Relaxed surfaces of Li2FeAlO4 (Pc)

Miller indices refer to the conventional cell with roughly a = 5.0 Å, b = 5.4 Å, c = 8.0 Å, beta = 128.1°. A slab's termination, or an adsorbate's site, needn't be the most stable one. Unless it was free, the lattice is the bulk crystal's, which may come from another functional.

A (011) slab (12 Al, 12 Fe, 24 Li and 48 O atoms), relaxed in r2SCAN+U with the first 32 atoms held:
96
Lattice="9.6784 0 0 4.5985 8.5248 0 0 0 25.7481" pbc="T T F"
Li 7.957 1.867 11.175
O 6.837 3.515 11.212
Li 5.417 6.129 11.175
O 4.297 7.777 11.212
Li 1.066 0.644 11.517
Li 8.204 4.907 11.517
O 9.832 2.408 11.598
O 7.292 6.671 11.598
Li 5.434 0.363 12.16
Li 2.894 4.626 12.16
O 4.504 2.117 12.265
O 11.642 6.379 12.265
Al 5.667 3.425 12.529
Al 12.805 7.688 12.529
O 7.303 0.682 12.622
O 4.763 4.944 12.622
O 2.047 0.434 13.191
Al 10.011 3.13 13.204
O 9.185 4.696 13.191
Al 7.471 7.393 13.204
O 2.043 3.446 13.536
O 9.181 7.709 13.536
Fe 3.152 1.91 13.562
Fe 10.29 6.173 13.562
O 6.478 3.206 14.087
O 13.616 7.468 14.087
Fe 7.489 1.611 14.247
Fe 4.949 5.873 14.247
O 9.304 2.101 14.449
O 6.764 6.363 14.449
Li 0.628 0.383 14.573
Li 7.766 4.646 14.573
Li 11.043 3.643 7.124
Li 8.503 7.906 7.124
O 2.854 0.941 7.234
O 9.992 5.204 7.234
Li 3.946 2.456 7.47
O 3.081 4.134 7.541
Li 11.085 6.718 7.47
O 10.22 8.396 7.541
Li 8.44 2.189 8.227
O 7.578 3.849 8.249
Li 5.9 6.452 8.227
O 5.038 8.111 8.249
Al 1.577 0.9 8.444
Al 8.716 5.162 8.444
O 10.324 2.411 8.506
O 7.784 6.674 8.506
Al 5.866 0.653 9.061
O 5.047 2.231 9.078
Al 3.326 4.915 9.061
O 12.186 6.493 9.078
O 7.584 0.968 9.429
Fe 6.16 3.693 9.436
O 5.044 5.231 9.429
Fe 13.299 7.956 9.436
O 2.377 0.723 10.027
O 9.515 4.986 10.027
Fe 10.531 3.385 10.123
Fe 7.991 7.647 10.123
Li 3.648 2.181 10.443
O 2.639 3.912 10.382
Li 10.787 6.443 10.443
O 9.777 8.174 10.382
Li 4.968 0.112 15.209
Li 2.428 4.374 15.209
O 3.841 1.747 15.336
O 10.979 6.009 15.336
Li 5.195 3.126 15.62
Li 12.333 7.388 15.62
O 6.804 0.644 15.739
O 4.264 4.906 15.739
O 1.537 0.319 16.32
Li 9.501 2.841 16.268
O 8.676 4.581 16.32
Li 6.961 7.104 16.268
Al 2.641 1.626 16.605
Al 9.78 5.888 16.605
O 1.724 3.142 16.735
O 8.862 7.404 16.735
Fe 9.691 0.166 17.403
Al 7.005 1.377 17.35
O 6.084 2.87 17.405
Fe 7.151 4.429 17.403
Al 4.465 5.639 17.35
O 13.222 7.132 17.405
O 8.684 1.721 17.648
O 6.144 5.984 17.648
O 3.461 1.421 18.183
Fe 11.643 4.191 18.2
O 10.599 5.684 18.183
Fe 9.102 8.453 18.2
O 6.25 0.266 18.541
Li 4.631 2.892 18.528
O 3.71 4.528 18.541
Li 11.77 7.155 18.528

A (010) slab (8 Al, 8 Fe, 16 Li and 32 O atoms), relaxed in r2SCAN+U:
64
Lattice="8.0344 0 0 1.9149 7.8122 0 0 0 23.1352" pbc="T T F"
O 5.654 0.569 7.158
O 8.01 2.369 7.202
Li 3.643 3.007 7.244
O 2.595 4.476 7.158
O 4.95 6.275 7.202
Li 8.618 6.913 7.244
Fe 1.186 1.038 7.263
Fe 6.16 4.944 7.263
O 5.441 3.379 7.846
O 2.382 7.285 7.846
Li 4.077 0.02 7.911
Al 6.429 1.878 7.905
Li 1.017 3.927 7.911
Al 3.369 5.784 7.905
O 2.739 1.509 8.115
O 7.713 5.415 8.115
O 6.773 1.559 9.642
O 3.714 5.465 9.642
Li 8.035 0.009 9.803
Al 2.475 1.988 9.815
Li 4.975 3.915 9.803
Al 7.45 5.894 9.815
O 1.425 3.399 9.869
O 6.399 7.306 9.869
Fe 5.282 1.003 10.646
O 4.002 2.409 10.578
Li 7.743 2.935 10.62
Fe 2.223 4.909 10.646
O 8.977 6.315 10.578
Li 4.684 6.841 10.62
O 1.662 0.675 10.665
O 6.636 4.581 10.665
O 5.679 0.675 12.47
Fe 1.265 1.003 12.489
Li 3.726 2.935 12.515
O 2.619 4.581 12.47
Fe 6.24 4.909 12.489
Li 8.701 6.841 12.515
O 8.019 2.409 12.557
O 4.959 6.315 12.557
Li 4.018 0.009 13.333
Al 6.492 1.988 13.321
O 5.442 3.399 13.266
Li 8.993 3.915 13.333
Al 3.433 5.894 13.32
O 2.382 7.306 13.266
O 2.756 1.559 13.494
O 7.731 5.465 13.494
O 6.756 1.509 15.02
O 3.696 5.415 15.02
Li 0.06 0.02 15.224
Al 2.412 1.878 15.23
Li 5.035 3.927 15.224
Al 7.386 5.784 15.231
O 1.424 3.379 15.289
O 6.399 7.285 15.289
Fe 5.203 1.038 15.872
O 3.993 2.369 15.933
Li 7.66 3.007 15.892
Fe 2.143 4.944 15.872
O 8.968 6.275 15.933
Li 4.6 6.913 15.892
O 1.637 0.569 15.977
O 6.612 4.476 15.977

A (011) slab (12 Al, 12 Fe, 24 Li and 48 O atoms, net moment 0.3 μB), relaxed in r2SCAN+U with the first 36 atoms held:
96
Lattice="9.6784 0 0 4.5985 8.5248 0 0 0 26.4557" pbc="T T F"
O 9.304 2.101 11.052
O 6.764 6.363 11.052
Li 0.628 0.383 11.175
Li 7.766 4.646 11.175
Li 4.948 0.074 11.883
O 3.828 1.722 11.92
Li 2.408 4.336 11.883
O 10.967 5.984 11.92
Li 5.195 3.114 12.224
Li 12.334 7.376 12.224
O 6.823 0.615 12.306
O 4.283 4.878 12.306
Li 9.563 2.833 12.867
Li 7.023 7.095 12.867
O 1.495 0.324 12.973
O 8.634 4.586 12.973
Al 2.658 1.632 13.237
Al 9.797 5.895 13.237
O 1.754 3.151 13.33
O 8.892 7.414 13.33
Al 7.002 1.337 13.912
O 6.176 2.903 13.898
Al 4.462 5.6 13.912
O 13.315 7.165 13.898
O 8.712 1.653 14.244
O 6.172 5.916 14.244
Fe 0.143 0.117 14.27
Fe 7.281 4.38 14.27
O 3.469 1.413 14.795
O 10.607 5.675 14.795
Fe 11.618 4.08 14.955
Fe 9.079 8.343 14.955
O 6.295 0.308 15.157
O 3.755 4.57 15.157
Li 4.757 2.853 15.28
Li 11.896 7.115 15.28
Li 8.142 2.059 7.826
Li 5.5 6.118 7.813
Li 2.129 2.62 7.902
O 6.932 3.448 7.897
O 4.361 7.609 7.912
O 10.032 2.31 8.178
Li 7.966 4.938 8.185
O 7.219 6.657 8.213
Li 0.843 0.489 8.281
O 4.418 2.112 8.803
Li 5.42 0.432 8.864
O 11.633 6.36 8.969
Al 5.679 3.373 9.059
Li 2.928 4.834 9.136
Al 12.801 7.656 9.129
O 7.312 0.667 9.186
O 4.756 4.894 9.226
Al 9.996 3.094 9.733
Al 7.45 7.384 9.748
O 2.035 0.441 9.806
O 9.173 4.667 9.778
O 2.068 3.42 10.032
O 9.16 7.742 10.134
Fe 3.182 1.866 10.183
Fe 10.232 6.171 10.157
O 6.416 3.147 10.694
O 13.618 7.46 10.716
Fe 7.489 1.601 10.821
Fe 4.973 5.866 10.828
Li 9.097 2.554 15.947
O 7.966 4.194 16.039
Li 6.547 6.83 15.953
O 5.405 8.467 16.05
Li 2.202 1.315 16.331
Li 9.276 5.592 16.324
O 10.962 3.081 16.424
O 8.404 7.381 16.446
Li 6.533 1.066 16.98
O 5.646 2.786 16.991
Li 3.991 5.325 16.967
O 12.762 7.067 17.07
Al 6.767 4.088 17.323
O 5.87 5.617 17.43
Al 13.923 8.368 17.365
O 8.409 1.353 17.497
O 10.294 5.367 17.95
Al 11.147 3.827 18.029
O 3.159 1.111 18.08
Fe 4.149 2.704 18.111
Al 8.602 8.09 18.069
Fe 11.326 6.815 18.196
O 10.337 8.332 18.324
O 3.132 4.257 18.356
Fe 8.651 2.481 18.947
O 7.455 3.803 18.918
O 5.051 8.073 18.912
Fe 6.163 6.59 18.964
Li 1.668 1.03 19.232
O 10.435 2.715 19.206
O 7.805 7.152 19.313

A (011) slab (12 Al, 12 Fe, 24 Li and 48 O atoms), relaxed in r2SCAN+U with the first 36 atoms held:
96
Lattice="9.6784 0 0 4.5985 8.5248 0 0 0 26.4557" pbc="T T F"
O 9.304 2.101 11.052
O 6.764 6.363 11.052
Li 0.628 0.383 11.175
Li 7.766 4.646 11.175
Li 4.948 0.074 11.883
O 3.828 1.722 11.92
Li 2.408 4.336 11.883
O 10.967 5.984 11.92
Li 5.195 3.114 12.224
Li 12.334 7.376 12.224
O 6.823 0.615 12.306
O 4.283 4.878 12.306
Li 9.563 2.833 12.867
Li 7.023 7.095 12.867
O 1.495 0.324 12.973
O 8.634 4.586 12.973
Al 2.658 1.632 13.237
Al 9.797 5.895 13.237
O 1.754 3.151 13.33
O 8.892 7.414 13.33
Al 7.002 1.337 13.912
O 6.176 2.903 13.898
Al 4.462 5.6 13.912
O 13.315 7.165 13.898
O 8.712 1.653 14.244
O 6.172 5.916 14.244
Fe 0.143 0.117 14.27
Fe 7.281 4.38 14.27
O 3.469 1.413 14.795
O 10.607 5.675 14.795
Fe 11.618 4.08 14.955
Fe 9.079 8.343 14.955
O 6.295 0.308 15.157
O 3.755 4.57 15.157
Li 4.757 2.853 15.28
Li 11.896 7.115 15.28
Li 8.152 2.003 7.83
Li 5.476 6.222 7.832
Li 2.121 2.633 7.906
O 6.955 3.421 7.914
O 4.321 7.665 7.891
O 10.026 2.332 8.18
Li 8.04 4.898 8.167
O 7.247 6.574 8.238
Li 0.805 0.512 8.287
O 4.426 2.124 8.806
Li 5.42 0.445 8.872
O 11.628 6.357 8.971
Al 5.682 3.388 9.065
Li 2.933 4.838 9.135
Al 12.793 7.664 9.111
O 7.291 0.672 9.202
O 4.765 4.911 9.216
Al 10 3.099 9.742
Al 7.459 7.37 9.745
O 2.043 0.43 9.777
O 9.181 4.668 9.796
O 2.076 3.412 10.031
O 9.159 7.753 10.138
Fe 3.186 1.855 10.178
Fe 10.232 6.18 10.16
O 6.42 3.159 10.697
O 13.611 7.462 10.711
Fe 7.487 1.606 10.825
Fe 4.966 5.875 10.827
Li 9.097 2.554 15.947
O 7.967 4.194 16.04
Li 6.547 6.83 15.952
O 5.406 8.467 16.051
Li 2.203 1.314 16.33
Li 9.277 5.591 16.323
O 10.963 3.079 16.424
O 8.404 7.38 16.446
Li 6.534 1.063 16.98
O 5.647 2.785 16.992
Li 3.992 5.323 16.966
O 12.763 7.066 17.071
Al 6.768 4.087 17.323
O 5.87 5.616 17.43
Al 13.924 8.367 17.365
O 8.41 1.352 17.497
O 10.297 5.366 17.95
Al 11.148 3.825 18.029
O 3.161 1.111 18.08
Fe 4.152 2.701 18.112
Al 8.603 8.088 18.069
Fe 11.327 6.815 18.196
O 10.337 8.332 18.325
O 3.134 4.253 18.357
Fe 8.651 2.48 18.947
O 7.454 3.801 18.919
O 5.051 8.073 18.912
Fe 6.163 6.589 18.964
Li 1.668 1.029 19.231
O 10.436 2.714 19.207
O 7.805 7.152 19.313

A (100) slab (8 Al, 8 Fe, 16 Li and 32 O atoms), relaxed in r2SCAN+U with the first 28 atoms held:
64
Lattice="5.3964 0 0 0 8.0344 0 0 0 29.0993" pbc="T T F"
Fe 1.799 2.196 11.306
Fe 3.597 6.213 11.306
O 0.778 3.696 11.836
O 4.618 7.713 11.836
Al 4.491 3.417 12.281
Al 0.905 7.435 12.281
O 1.711 0.919 12.703
O 3.685 4.936 12.703
Li 3.625 0.659 13.233
Li 1.772 4.676 13.233
O 4.421 2.375 13.71
O 0.975 6.393 13.71
Li 0.884 1.915 14.217
Li 4.512 5.932 14.217
O 1.787 3.566 14.882
O 3.609 7.584 14.882
Fe 3.597 3.153 15.212
Fe 1.799 7.17 15.212
O 0.778 0.636 15.742
O 4.618 4.653 15.742
Al 4.491 0.358 16.187
Al 0.905 4.375 16.187
O 3.685 1.876 16.609
O 1.711 5.893 16.609
Li 1.772 1.616 17.139
Li 3.625 5.633 17.139
O 0.975 3.333 17.616
O 4.421 7.35 17.616
O 1.846 1.75 7.076
O 3.55 5.768 7.076
Fe 3.517 1.307 7.498
Fe 1.879 5.324 7.498
O 4.615 2.684 7.941
O 0.781 6.701 7.941
Al 0.897 2.452 8.364
Al 4.499 6.469 8.364
O 1.683 3.991 8.774
O 3.713 8.008 8.774
Li 3.639 3.723 9.314
Li 1.757 7.74 9.314
O 0.992 1.418 9.792
O 4.404 5.435 9.792
Li 4.532 0.965 10.335
Li 0.865 4.982 10.335
O 3.609 2.617 10.959
O 1.787 6.634 10.959
Li 4.529 2.873 18.153
Li 0.867 6.89 18.153
O 1.793 0.494 18.805
O 3.603 4.511 18.805
Fe 3.609 0.103 19.123
Fe 1.787 4.12 19.123
O 4.621 1.6 19.661
O 0.776 5.617 19.661
Al 0.911 1.262 20.173
Al 4.486 5.279 20.173
O 1.721 2.816 20.502
O 3.675 6.834 20.502
Li 3.612 2.781 20.84
Li 1.784 6.798 20.84
O 0.913 0.218 21.534
O 4.484 4.235 21.534
Li 0.694 3.585 21.86
Li 4.702 7.602 21.86

A (10-2) slab (8 Al, 8 Fe, 16 Li and 32 O atoms), relaxed in r2SCAN+U with the first 28 atoms held:
64
Lattice="5.3964 0 0 0 8.0434 0 0 0 29.1788" pbc="T T F"
Fe 1.799 2.76 11.369
Fe 3.597 6.782 11.369
O 3.609 2.982 11.849
O 1.787 7.004 11.849
Al 4.491 1.522 12.324
Al 0.905 5.544 12.324
O 0.778 1.888 12.7
O 4.618 5.91 12.7
Li 1.772 0.298 13.319
Li 3.625 4.32 13.319
O 3.685 0.751 13.698
O 1.711 4.772 13.698
Li 0.884 3.065 14.305
Li 4.512 7.087 14.305
O 4.421 3.448 14.873
O 0.975 7.469 14.873
Fe 3.597 1.804 15.271
Fe 1.799 5.825 15.271
O 1.787 2.026 15.751
O 3.609 6.047 15.751
Al 0.905 0.566 16.226
Al 4.491 4.588 16.226
O 4.618 0.932 16.602
O 0.778 4.954 16.602
Li 1.772 3.363 17.221
Li 3.625 7.385 17.221
O 3.685 3.816 17.6
O 1.711 7.838 17.6
O 1.098 1.403 7.075
O 4.299 5.424 7.074
Fe 3.579 3.901 7.642
Fe 1.818 7.924 7.645
O 1.829 3.962 8.101
O 3.568 7.983 8.101
Al 0.91 2.513 8.403
Al 4.487 6.534 8.402
O 4.624 2.872 8.795
O 0.772 6.894 8.795
Li 3.653 1.3 9.422
Li 1.744 5.321 9.421
O 1.674 1.694 9.814
O 3.722 5.716 9.814
Li 0.863 0.006 10.418
Li 4.533 4.028 10.418
O 4.421 0.381 10.993
O 0.975 4.403 10.992
Li 4.519 2.092 18.169
Li 0.877 6.113 18.169
O 0.95 2.501 18.77
O 4.446 6.522 18.77
Fe 1.777 0.867 19.148
Fe 3.619 4.889 19.148
O 3.597 1.054 19.662
O 1.799 5.076 19.662
Al 0.949 3.595 20.187
Al 4.447 7.616 20.187
O 4.639 4.001 20.534
O 0.756 8.024 20.534
Li 3.516 2.506 20.874
Li 1.88 6.529 20.873
O 1.8 2.802 21.469
O 3.596 6.823 21.468
Li 1.364 1.13 21.862
Li 4.027 5.15 21.862

A (001) slab (8 Al, 8 Fe, 16 Li and 32 O atoms), relaxed in r2SCAN+U with the first 32 atoms held:
64
Lattice="5.3964 0 0 0 9.9236 0 0 0 25.404" pbc="T T F"
O 4.618 0.488 10.232
O 4.618 5.45 10.232
Li 4.512 2.477 10.299
O 0.975 3.16 10.349
Al 0.905 4.928 10.288
Li 4.512 7.439 10.299
O 0.975 8.122 10.349
Al 0.905 9.889 10.288
O 1.711 0.57 11.743
O 1.711 5.531 11.743
Fe 1.799 2.457 11.887
Li 3.625 4.954 11.865
Fe 1.799 7.419 11.887
Li 3.625 9.916 11.865
O 3.609 2.972 12.009
O 3.609 7.934 12.009
O 0.778 2.965 13.395
O 0.778 7.927 13.395
O 4.421 0.675 13.511
Al 4.491 2.443 13.45
Li 0.884 4.954 13.461
O 4.421 5.637 13.511
Al 4.491 7.405 13.45
Li 0.884 9.916 13.461
O 3.685 3.047 14.906
O 3.685 8.009 14.906
Li 1.772 2.469 15.028
Fe 3.597 4.934 15.05
Li 1.772 7.431 15.028
Fe 3.597 9.896 15.05
O 1.787 0.487 15.172
O 1.787 5.449 15.172
O 0.861 3.047 7.108
O 0.861 8.008 7.108
O 4.466 0.689 7.215
Li 0.87 4.863 7.171
O 4.466 5.651 7.215
Li 0.87 9.825 7.171
Al 4.785 2.357 7.431
Al 4.785 7.319 7.431
Li 1.849 2.496 8.621
O 3.7 3.054 8.585
Li 1.849 7.458 8.621
O 3.7 8.016 8.585
Fe 3.589 4.947 8.713
Fe 3.589 9.909 8.713
O 1.793 0.507 8.852
O 1.793 5.468 8.852
O 4.621 0.482 16.561
Al 0.906 4.925 16.62
O 4.621 5.444 16.561
Al 0.906 9.887 16.62
Li 4.543 2.467 16.672
O 0.963 3.16 16.691
Li 4.543 7.428 16.672
O 0.963 8.121 16.691
O 1.76 0.579 18.035
O 1.76 5.541 18.035
Fe 1.97 2.414 18.076
Li 3.582 4.874 18.106
Fe 1.97 7.376 18.076
Li 3.582 9.835 18.106
O 3.605 3.012 18.266
O 3.605 7.974 18.266
